Relaxed surfaces of Ba3Fe2WO9 (P63mc)

Miller indices refer to the conventional cell with roughly a = 5.9 Å, c = 14.4 Å. A slab's termination, or an adsorbate's site, needn't be the most stable one. Unless it was free, the lattice is the bulk crystal's, which may come from another functional.

A (10-10) slab (18 Ba, 12 Fe, 54 O and 6 W atoms), relaxed in r2SCAN+U:
90
Lattice="5.778 0 0 0 14.1666 0 0 0 32.4795" pbc="T T F"
O 0 11.548 8.105
Ba 2.889 11.778 8.122
O 1.316 13.955 8.838
O 4.462 13.955 8.838
O 2.889 9.52 9.514
W 0 12.813 9.456
Ba 0 9.367 9.767
Fe 0 1.417 9.885
O 1.398 11.802 10.443
O 4.38 11.802 10.443
O 1.47 2.322 10.499
O 4.308 2.322 10.499
O 0 14.083 11.126
O 0 6.982 11.207
Fe 2.889 10.468 11.19
Ba 2.889 14.145 11.205
Fe 2.889 3.256 11.333
Ba 2.889 7.143 11.281
O 1.469 4.739 11.941
O 4.309 4.739 11.941
O 1.452 9.434 12.034
O 4.326 9.434 12.034
W 0 5.666 12.625
Fe 0 8.502 12.922
Ba 0 11.881 12.888
Ba 0 2.056 13.043
O 2.889 2.362 12.985
O 2.889 11.762 13.068
O 1.293 6.97 13.497
O 4.485 6.97 13.497
O 1.585 14.041 13.887
O 4.193 14.041 13.887
O 0 4.703 14.275
Ba 2.889 4.807 14.5
Ba 2.889 9.189 14.529
O 0 9.471 14.561
W 2.889 12.813 14.623
Fe 2.889 1.449 14.675
O 1.42 2.368 15.458
O 4.358 2.368 15.458
O 1.485 11.823 15.47
O 4.293 11.823 15.47
Ba 0 7.029 16.105
Fe 0 10.467 16.204
O 2.889 14.075 16.158
Fe 0 3.384 16.275
O 2.889 6.992 16.322
Ba 0 14.113 16.375
O 1.485 4.74 17.009
O 4.293 4.74 17.009
O 1.42 9.452 17.022
O 4.358 9.452 17.022
Fe 2.889 8.532 17.805
Ba 2.889 2.106 17.95
O 0 2.389 17.919
W 2.889 5.73 17.857
Ba 2.889 11.891 17.979
O 0 11.786 18.206
O 1.585 6.958 18.593
O 4.193 6.958 18.593
O 1.293 14.054 18.984
O 4.485 14.054 18.984
O 2.889 4.679 19.412
Ba 0 9.14 19.436
O 2.889 9.445 19.495
Fe 0 1.419 19.557
Ba 0 4.798 19.591
W 0 12.749 19.856
O 1.452 2.351 20.445
O 4.326 2.351 20.445
O 1.468 11.822 20.54
O 4.309 11.822 20.54
Fe 2.889 10.339 21.147
Ba 2.889 0.06 21.198
Fe 2.889 3.385 21.29
Ba 2.889 7.062 21.274
O 0 14.066 21.273
O 0 7 21.354
O 1.398 4.719 22.036
O 4.38 4.719 22.036
O 1.47 9.405 21.981
O 4.308 9.405 21.981
Fe 0 8.501 22.595
Ba 0 2.285 22.712
O 2.889 2.437 22.966
W 0 5.73 23.023
O 1.316 6.872 23.643
O 4.462 6.872 23.643
O 0 4.465 24.375
Ba 2.889 4.695 24.357

A (10-11) slab (18 Ba, 12 Fe, 54 O and 6 W atoms), relaxed in r2SCAN+U with the first 35 atoms held:
90
Lattice="5.778 0 0 2.889 15.0243 0 0 0 30.2819" pbc="T T F"
Ba 5.778 8.933 12.618
O 2.889 8.876 12.659
Fe 2.889 14.868 12.946
Ba 2.889 5.85 13.298
O 5.778 6.122 13.41
Ba 5.778 13.085 14.085
O 1.494 0.818 14.205
O 4.284 0.818 14.205
Ba 5.778 3.332 14.178
O 4.195 10.713 14.216
O 7.361 10.713 14.216
O 2.889 13.367 14.168
O 2.889 3.175 14.292
W 2.889 9.295 14.515
O 4.284 8.072 14.937
O 7.272 8.072 14.937
W 2.889 1.505 15.301
Fe 5.778 6.523 15.305
Fe 2.889 11.95 15.453
O 1.431 5.297 15.748
O 4.347 5.297 15.748
Fe 2.889 4.16 16.239
O 2.889 9.96 16.349
O 1.583 2.421 16.425
O 4.195 2.421 16.425
O 2.889 0.014 16.483
Ba 5.778 0.032 16.55
Ba 5.778 10.011 16.537
O 4.347 12.526 16.549
O 7.209 12.526 16.549
Ba 2.889 7.266 17.336
O 5.778 7.21 17.377
Fe 5.778 13.201 17.664
Ba 5.778 4.184 18.016
O 2.889 4.456 18.129
O 5.778 10.246 7.96
Ba 2.889 10.342 8.07
O 2.889 7.865 8.679
Ba 5.778 7.574 8.884
O 4.43 12.291 9.401
O 7.126 12.291 9.401
O 1.39 2.448 9.508
O 4.388 2.448 9.508
O 5.778 4.86 9.489
Ba 2.889 14.848 9.533
Ba 2.889 4.87 9.588
W 5.778 10.987 9.652
O 5.778 14.833 9.696
O 4.408 9.746 10.269
O 7.148 9.746 10.269
W 5.778 3.149 10.42
Fe 2.889 8.146 10.594
Fe 5.778 13.529 10.786
O 1.442 6.939 11.015
O 4.336 6.939 11.015
Fe 5.778 5.723 11.572
O 5.778 11.773 11.581
O 5.778 1.661 11.728
O 1.314 4.133 11.671
O 4.464 4.133 11.671
Ba 2.889 1.734 11.772
Ba 2.889 11.624 11.829
O 4.298 14.119 11.799
O 7.258 14.119 11.799
Ba 2.889 11.407 18.696
O 5.778 11.732 18.94
O 5.778 1.584 18.971
Ba 2.889 1.669 18.969
O 4.468 9.039 18.969
O 7.088 9.039 18.969
O 4.276 14.18 18.955
O 7.28 14.18 18.955
W 5.778 7.533 19.314
O 1.459 6.399 19.641
O 4.319 6.399 19.641
Fe 2.889 4.806 19.943
W 2.889 14.948 20.093
Fe 5.778 10.212 20.213
O 1.451 3.676 20.431
O 4.327 3.676 20.431
Fe 5.778 2.586 20.756
O 5.778 8.232 21.049
O 1.305 0.838 21.074
O 4.473 0.838 21.074
Ba 2.889 8.409 21.112
Ba 5.778 13.456 21.164
O 4.369 10.78 21.344
O 7.187 10.78 21.344
O 2.889 13.484 21.316
Fe 2.889 11.69 21.86

A (10-12) slab (18 Ba, 12 Fe, 54 O and 6 W atoms), relaxed in r2SCAN+U with the first 30 atoms held:
90
Lattice="5.778 0 0 0 17.3449 0 0 0 27.3523" pbc="T T F"
O 1.395 0.46 11.987
O 4.383 0.46 11.987
Fe 2.889 13.719 12.129
Ba 0 5.549 12.484
O 2.889 11.561 12.45
Ba 2.889 2.886 12.645
Ba 0 11.559 12.645
O 0 2.704 12.711
O 2.889 5.78 12.665
O 0 8.635 12.692
Ba 2.889 8.7 12.668
W 0 0.823 13.229
O 1.431 13.976 13.34
O 4.347 13.976 13.34
O 0 16.411 13.96
Ba 2.889 16.41 14.03
O 1.306 1.398 14.559
O 4.472 1.398 14.559
Fe 2.889 5.65 14.597
W 0 8.533 14.592
Fe 0 14.322 14.597
O 1.458 4.35 14.69
O 4.32 4.35 14.69
O 1.395 7.241 14.665
O 4.383 7.241 14.665
O 1.306 9.979 14.69
O 4.472 9.979 14.69
Fe 0 3.122 14.853
Ba 2.889 12.297 15.208
O 0 12.545 15.365
O 1.453 3.279 7.987
O 4.325 3.279 7.987
O 0 14.446 8.023
Fe 0 16.216 8.298
O 0 8.781 8.538
Ba 0 5.551 8.632
O 2.889 5.576 8.567
Ba 2.889 8.37 8.638
O 2.889 11.501 8.606
Ba 0 11.532 8.664
Ba 2.889 14.435 8.733
W 2.889 3.652 8.979
O 1.456 16.774 9.218
O 4.322 16.774 9.218
Ba 0 2.042 9.946
O 2.889 1.947 9.977
Fe 0 8.478 10.417
O 1.573 4.334 10.484
O 4.205 4.334 10.484
O 1.464 7.245 10.546
O 4.314 7.245 10.546
W 2.889 11.414 10.495
Fe 2.889 17.333 10.474
O 1.492 10.157 10.571
O 4.286 10.157 10.571
O 1.574 12.892 10.565
O 4.204 12.892 10.565
Fe 2.889 5.867 10.765
O 2.889 15.439 11.243
Ba 0 15.223 11.342
O 1.501 14.864 16.079
O 4.277 14.864 16.079
Fe 0 10.823 16.201
Ba 2.889 2.717 16.572
O 0 8.657 16.563
O 0 2.924 16.723
O 2.889 5.75 16.708
Ba 0 5.784 16.829
Ba 2.889 8.658 16.786
O 2.889 17.176 16.795
Ba 0 17.327 16.83
O 1.409 11.073 17.429
O 4.369 11.073 17.429
W 2.889 15.248 17.425
O 2.889 13.442 18.089
Ba 0 13.619 18.052
W 2.889 5.649 18.529
Fe 2.889 11.475 18.523
Fe 0 2.813 18.606
O 1.578 15.842 18.596
O 4.2 15.842 18.596
Fe 2.889 0.395 18.725
O 1.418 1.498 18.701
O 4.36 1.498 18.701
O 1.525 4.347 18.714
O 4.253 4.347 18.714
O 1.6 6.989 18.782
O 4.178 6.989 18.782
Ba 0 9.024 19.288
O 2.889 10.145 19.684

A (20-21) slab (30 Ba, 20 Fe, 90 O and 10 W atoms), relaxed in r2SCAN+U with the first 82 atoms held:
150
Lattice="5.778 0 0 2.889 28.7717 0 0 0 30.9934" pbc="T T F"
Fe 2.889 16.398 12.177
W 5.778 25.979 12.176
Fe 5.778 7.245 12.255
O 1.306 5.561 12.723
O 4.472 5.561 12.723
Fe 5.778 28.751 12.665
Ba 5.778 10.49 12.828
Ba 2.889 20.041 12.821
O 4.383 24.841 12.792
O 7.173 24.841 12.792
O 2.889 10.441 12.877
O 5.778 19.905 12.959
Ba 2.889 3.224 13.238
O 5.778 3.195 13.175
O 4.383 17.566 13.26
O 7.173 17.566 13.26
Fe 2.889 23.374 13.409
Ba 5.778 14.826 13.593
O 2.889 15.118 13.63
O 1.431 0.728 13.652
O 4.347 0.728 13.652
O 5.778 26.936 13.876
Ba 2.889 7.561 14.004
O 4.32 22.237 14.048
O 7.236 22.237 14.048
O 5.778 7.847 14.07
O 1.583 12.508 14.112
O 4.195 12.508 14.112
Ba 2.889 27.017 14.053
W 5.778 18.424 14.229
Fe 5.778 1.577 14.641
W 2.889 11.158 14.639
Fe 5.778 21.196 14.718
Fe 2.889 13.93 15.129
O 4.472 19.511 15.187
O 7.084 19.511 15.187
Ba 5.778 5.22 15.284
O 1.494 10.02 15.256
O 4.284 10.02 15.256
O 2.889 24.391 15.341
Ba 5.778 24.441 15.291
O 2.889 5.084 15.423
O 5.778 17.146 15.639
O 1.494 2.745 15.723
O 4.284 2.745 15.723
Ba 2.889 17.175 15.702
Fe 5.778 8.553 15.873
Ba 2.889 0.005 16.057
O 5.778 0.297 16.093
O 4.347 14.679 16.116
O 7.209 14.679 16.116
O 2.889 12.115 16.34
O 1.431 7.416 16.511
O 4.347 7.416 16.511
Ba 5.778 12.196 16.516
Ba 2.889 21.511 16.468
O 5.778 21.798 16.534
O 4.195 26.459 16.576
O 7.361 26.459 16.576
W 2.889 3.603 16.693
Fe 5.778 15.528 17.105
W 2.889 25.109 17.103
Fe 2.889 6.375 17.182
Fe 2.889 27.881 17.593
O 1.583 4.69 17.65
O 4.195 4.69 17.65
Ba 5.778 19.171 17.748
O 4.284 23.971 17.72
O 7.272 23.971 17.72
Ba 2.889 9.62 17.755
O 5.778 9.57 17.805
O 2.889 19.034 17.886
O 2.889 2.325 18.102
Ba 5.778 2.354 18.166
O 4.284 16.696 18.187
O 7.272 16.696 18.187
Fe 5.778 22.503 18.337
Ba 2.889 13.956 18.521
O 5.778 14.248 18.557
O 4.347 28.63 18.58
O 7.209 28.63 18.58
O 2.889 26.065 18.804
O 5.778 11.077 8.043
Ba 2.889 11.293 8.115
O 2.889 8.854 9.09
O 4.462 13.327 9.166
O 7.094 13.327 9.166
Ba 5.778 8.636 9.319
W 5.778 12.093 9.592
O 5.778 5.992 10.447
O 1.384 10.931 10.396
O 4.394 10.931 10.396
Fe 5.778 14.792 10.435
Ba 2.889 5.999 10.534
O 5.778 25.03 10.543
Ba 2.889 25.233 10.571
O 1.375 3.573 10.856
O 4.403 3.573 10.856
Fe 2.889 9.456 10.918
O 4.309 15.634 11.176
O 7.247 15.634 11.176
Ba 5.778 1.14 11.252
O 2.889 1.061 11.374
O 5.778 13.126 11.435
Ba 2.889 13.111 11.529
W 5.778 4.466 11.65
O 1.456 8.277 11.554
O 4.322 8.277 11.554
O 2.889 22.712 11.586
O 4.445 27.275 11.659
O 7.111 27.275 11.659
Ba 5.778 22.558 11.755
Ba 5.778 6.696 18.838
O 4.343 21.4 18.945
O 7.213 21.4 18.945
Ba 5.778 26.232 18.87
O 2.889 6.91 18.972
O 1.311 11.614 19.111
O 4.467 11.614 19.111
W 2.889 17.607 19.222
Fe 2.889 20.357 19.436
Fe 2.889 0.744 19.62
W 5.778 10.175 19.67
Fe 5.778 12.97 20.093
O 4.193 18.663 20.053
O 7.363 18.663 20.053
O 1.459 9.096 20.164
O 4.319 9.096 20.164
Ba 2.889 4.31 20.265
O 5.778 4.251 20.372
Ba 5.778 16.341 20.497
O 1.393 1.86 20.608
O 4.385 1.86 20.608
O 2.889 16.321 20.636
Fe 2.889 7.574 20.701
Ba 2.889 28.164 20.831
O 1.406 13.725 21.133
O 4.372 13.725 21.133
O 5.778 28.21 21.05
O 5.778 11.132 21.278
Ba 2.889 11.311 21.298
O 1.469 6.534 21.404
O 4.309 6.534 21.404
Fe 2.889 14.68 21.556
W 5.778 2.708 21.768
Fe 5.778 5.535 21.832
O 1.328 3.685 22.587
O 4.45 3.685 22.587
O 5.778 1.199 22.853
Ba 2.889 1.432 22.881
